Relaxed structures: Na(110) on C-ended MoC(0001) (tungsten carbide structure)

The metal film is strained to fit the substrate, and the learned potential PET-MAD placed it. DFT then relaxed the substrate's upper half and the film's two nearest planes, with the rest of the film rigid.

The interface (36 C, 36 Mo and 28 Na atoms), relaxed in r2SCAN+rVV10:
100
Lattice="5.8119 0 0 2.906 15.0998 0 0 0 28.8682" pbc="T T F"
Mo 0 0 5.5
Mo 2.906 0 5.5
Mo 1.453 2.517 5.5
Mo 4.359 2.517 5.5
Mo 2.906 5.033 5.5
Mo 5.812 5.033 5.5
Mo 1.453 7.55 5.5
Mo 4.359 7.55 5.5
Mo 2.906 10.067 5.5
Mo 5.812 10.067 5.5
Mo 4.359 12.583 5.5
Mo 7.265 12.583 5.5
C 2.906 1.678 6.826
C 5.812 1.678 6.826
C 1.453 4.194 6.826
C 4.359 4.194 6.826
C 2.906 6.711 6.826
C 5.812 6.711 6.826
C 4.359 9.228 6.826
C 7.265 9.228 6.826
C 2.906 11.744 6.826
C 5.812 11.744 6.826
C 4.359 14.261 6.826
C 7.265 14.261 6.826
Mo 0 0 8.279
Mo 2.906 0 8.279
Mo 1.453 2.517 8.279
Mo 4.359 2.517 8.279
Mo 2.906 5.033 8.279
Mo 5.812 5.033 8.279
Mo 1.453 7.55 8.279
Mo 4.359 7.55 8.279
Mo 2.906 10.067 8.279
Mo 5.812 10.067 8.279
Mo 4.359 12.583 8.279
Mo 7.265 12.583 8.279
C 2.904 1.675 9.627
C 5.811 1.682 9.629
C 1.45 4.195 9.629
C 4.357 4.193 9.631
C 2.903 6.715 9.624
C 5.808 6.711 9.627
C 4.359 9.225 9.626
C 7.264 9.229 9.621
C 5.81 11.743 9.625
C 2.904 11.75 9.625
C 4.358 14.258 9.623
C 7.263 14.258 9.622
Mo 5.81 0.001 11.133
Mo 2.9 5.028 11.147
Mo 7.248 7.554 11.141
Mo 2.911 10.068 11.13
Mo 5.811 10.059 11.147
Mo 4.357 12.583 11.15
Mo 7.264 12.583 11.147
Mo 5.81 15.085 11.143
Mo 1.446 2.512 11.154
Mo 4.36 2.516 11.158
Mo 5.805 5.032 11.162
Mo 4.353 7.553 11.155
C 2.908 1.635 12.229
C 2.865 6.722 12.222
C 7.3 9.239 12.25
C 5.816 11.705 12.242
C 2.905 11.756 12.241
C 5.811 1.665 12.284
C 1.463 4.197 12.273
C 4.341 4.189 12.309
C 5.807 6.69 12.28
C 4.35 9.22 12.274
C 4.347 14.257 12.262
C 7.28 14.26 12.261
Na 2.908 3.033 14.092
Na 5.864 3.444 14.066
Na 4.065 6.032 14.095
Na 5.985 8.456 14.062
Na 5.833 13.284 14.05
Na 3.049 10.326 14.188
Na 2.929 15.089 14.18
Na 6.228 6.197 17.222
Na 3.286 8.384 17.335
Na 6.132 10.62 17.252
Na 3.203 12.805 17.287
Na 6.119 15.046 17.287
Na 6.152 2.018 17.408
Na 3.304 4.146 17.45
Na 3.264 1.98 20.377
Na 6.17 4.138 20.377
Na 3.264 6.295 20.377
Na 6.17 8.452 20.377
Na 3.264 10.609 20.377
Na 6.17 12.766 20.377
Na 3.264 14.923 20.377
Na 6.17 1.98 23.353
Na 3.264 4.138 23.353
Na 6.17 6.295 23.353
Na 3.264 8.452 23.353
Na 6.17 10.609 23.353
Na 3.264 12.766 23.353
Na 6.17 14.923 23.353

The strained film alone (28 Na atoms), relaxed in r2SCAN+rVV10:
28
Lattice="5.8119 0 0 2.906 15.0998 0 0 0 28.8682" pbc="T T F"
Na 6.124 4.185 14.435
Na 6.054 8.359 14.417
Na 3.149 10.565 14.428
Na 6.073 12.85 14.423
Na 3.177 15.043 14.419
Na 3.191 2.141 14.457
Na 3.21 6.176 14.456
Na 6.117 10.604 17.337
Na 3.212 12.792 17.339
Na 6.123 2.024 17.38
Na 3.22 4.154 17.437
Na 6.123 6.289 17.401
Na 3.213 8.433 17.366
Na 6.122 14.969 17.366
Na 3.264 1.98 20.377
Na 6.17 4.138 20.377
Na 3.264 6.295 20.377
Na 6.17 8.452 20.377
Na 3.264 10.609 20.377
Na 6.17 12.766 20.377
Na 3.264 14.923 20.377
Na 6.17 1.98 23.353
Na 3.264 4.138 23.353
Na 6.17 6.295 23.353
Na 3.264 8.452 23.353
Na 6.17 10.609 23.353
Na 3.264 12.766 23.353
Na 6.17 14.923 23.353

The substrate's slab alone (36 C and 36 Mo atoms), relaxed in r2SCAN+rVV10:
72
Lattice="5.8119 0 0 2.906 15.0998 0 0 0 28.8682" pbc="T T F"
Mo 0 0 5.5
Mo 2.906 0 5.5
Mo 1.453 2.517 5.5
Mo 4.359 2.517 5.5
Mo 2.906 5.033 5.5
Mo 5.812 5.033 5.5
Mo 1.453 7.55 5.5
Mo 4.359 7.55 5.5
Mo 2.906 10.067 5.5
Mo 5.812 10.067 5.5
Mo 4.359 12.583 5.5
Mo 7.265 12.583 5.5
C 2.906 1.678 6.826
C 5.812 1.678 6.826
C 1.453 4.194 6.826
C 4.359 4.194 6.826
C 2.906 6.711 6.826
C 5.812 6.711 6.826
C 4.359 9.228 6.826
C 7.265 9.228 6.826
C 2.906 11.744 6.826
C 5.812 11.744 6.826
C 4.359 14.261 6.826
C 7.265 14.261 6.826
Mo 0 0 8.279
Mo 2.906 0 8.279
Mo 1.453 2.517 8.279
Mo 4.359 2.517 8.279
Mo 2.906 5.033 8.279
Mo 5.812 5.033 8.279
Mo 1.453 7.55 8.279
Mo 4.359 7.55 8.279
Mo 2.906 10.067 8.279
Mo 5.812 10.067 8.279
Mo 4.359 12.583 8.279
Mo 7.265 12.583 8.279
C 2.906 1.677 9.635
C 5.812 1.677 9.635
C 1.453 4.194 9.635
C 4.359 4.194 9.635
C 2.906 6.71 9.635
C 5.812 6.71 9.635
C 4.359 9.227 9.635
C 7.265 9.227 9.635
C 2.906 11.744 9.635
C 5.812 11.744 9.635
C 4.359 14.26 9.635
C 7.265 14.26 9.635
Mo 0.001 0.001 11.149
Mo 2.907 0.001 11.149
Mo 1.454 2.517 11.149
Mo 4.36 2.517 11.149
Mo 2.907 5.034 11.149
Mo 5.813 5.034 11.149
Mo 1.454 7.551 11.149
Mo 4.36 7.551 11.149
Mo 2.907 10.067 11.149
Mo 5.813 10.067 11.149
Mo 4.36 12.584 11.149
Mo 7.266 12.584 11.149
C 2.909 1.682 12.229
C 5.815 1.682 12.229
C 1.456 4.199 12.229
C 4.362 4.199 12.229
C 2.909 6.715 12.229
C 5.815 6.715 12.229
C 4.362 9.232 12.229
C 7.268 9.232 12.229
C 2.909 11.749 12.229
C 5.815 11.749 12.229
C 4.362 14.265 12.229
C 7.268 14.265 12.229

The strained film alone (28 Na atoms), relaxed in r2SCAN+rVV10:
28
Lattice="5.8119 0 0 2.906 15.0998 0 0 0 28.8682" pbc="T T F"
Na 3.435 1.876 14.526
Na 6.341 4.033 14.526
Na 3.435 6.191 14.526
Na 6.341 8.348 14.526
Na 3.435 10.505 14.526
Na 6.341 12.662 14.526
Na 3.435 14.819 14.526
Na 0.524 1.876 17.458
Na 3.43 4.034 17.458
Na 6.336 6.191 17.458
Na 3.43 8.348 17.458
Na 6.336 10.505 17.458
Na 3.43 12.662 17.458
Na 6.336 14.819 17.458
Na 3.432 1.877 20.439
Na 6.338 4.034 20.439
Na 3.432 6.191 20.439
Na 6.338 8.348 20.439
Na 3.432 10.505 20.439
Na 6.338 12.662 20.439
Na 3.432 14.819 20.439
Na 0.526 1.877 23.415
Na 3.432 4.034 23.415
Na 6.338 6.191 23.415
Na 3.432 8.348 23.415
Na 6.338 10.505 23.415
Na 3.432 12.662 23.415
Na 6.338 14.819 23.415
